Relaxed point defects in NbRhP (Pnma)

Each is one defect in a periodic cell, named by the atoms that it adds and removes. Nearby atoms may have rearranged, and its site needn't be the most stable one. Unless it was free, the lattice is the bulk crystal's, which may come from another functional.

One interstitial H atom (HNb24P24Rh24), relaxed in r2SCAN with the lattice free:
73
Lattice="6.3601 0 7.1719 6.3367 0 -7.1511 0 11.2691 0" pbc="T T T"
Nb 6.506 0.926 -5.957
Nb 6.506 4.725 -5.957
Nb 6.537 8.46 -5.949
P 7.803 2.826 -4.449
P 7.841 6.588 -4.43
P 7.841 10.332 -4.43
Rh 5.379 2.826 -4.01
Rh 5.417 6.576 -3.982
Rh 5.417 10.344 -3.982
Rh 7.263 0.952 -3.112
Rh 7.263 4.699 -3.112
Rh 7.24 8.46 -3.096
P 4.76 8.46 -2.763
P 4.843 0.954 -2.668
P 4.843 4.697 -2.668
Nb 2.953 2.826 -2.365
Nb 2.956 6.515 -2.363
Nb 9.326 6.598 -2.363
Nb 9.326 10.322 -2.363
Nb 2.956 10.405 -2.363
Nb 9.302 2.826 -2.342
Nb 6.174 2.826 -1.155
Nb 6.117 6.556 -1.137
Nb 6.117 10.365 -1.137
P 1.683 0.953 -0.9
P 8.03 0.954 -0.88
P 1.683 4.698 -0.9
P 8.03 4.697 -0.88
P 1.668 8.46 -0.874
P 8.138 8.46 -0.924
H 5.908 8.46 -0.577
Rh 4.031 8.46 -0.525
Rh 10.451 0.936 -0.428
Rh 4.117 0.985 -0.425
Rh 4.117 4.666 -0.425
Rh 10.451 4.715 -0.428
Rh 10.522 8.46 -0.433
Rh 2.178 2.826 0.465
Rh 8.634 2.826 0.479
Rh 2.242 6.565 0.487
Rh 8.518 6.582 0.458
Rh 8.518 10.338 0.458
Rh 2.242 10.355 0.487
P 11.021 2.826 0.92
P 4.639 6.549 0.93
P 10.995 6.586 0.948
P 10.995 10.334 0.948
P 4.639 10.371 0.93
P 4.624 2.826 0.959
Nb 6.534 1.024 1.212
Nb 6.534 4.627 1.212
Nb 6.502 8.46 1.189
Nb 9.715 0.906 2.397
Nb 3.361 0.985 2.403
Nb 3.361 4.666 2.403
Nb 9.715 4.745 2.397
Nb 3.379 8.46 2.384
Nb 9.706 8.46 2.364
P 7.864 2.826 2.707
P 7.832 6.582 2.711
P 7.832 10.338 2.711
Rh 5.422 6.568 3.149
Rh 5.422 10.352 3.149
Rh 5.399 2.826 3.213
Rh 7.266 0.961 4.022
Rh 7.266 4.69 4.022
Rh 7.302 8.46 4.059
P 4.843 0.943 4.493
P 4.843 4.708 4.493
P 4.876 8.46 4.467
Nb 6.155 2.826 5.997
Nb 6.184 6.554 6.003
Nb 6.184 10.366 6.003
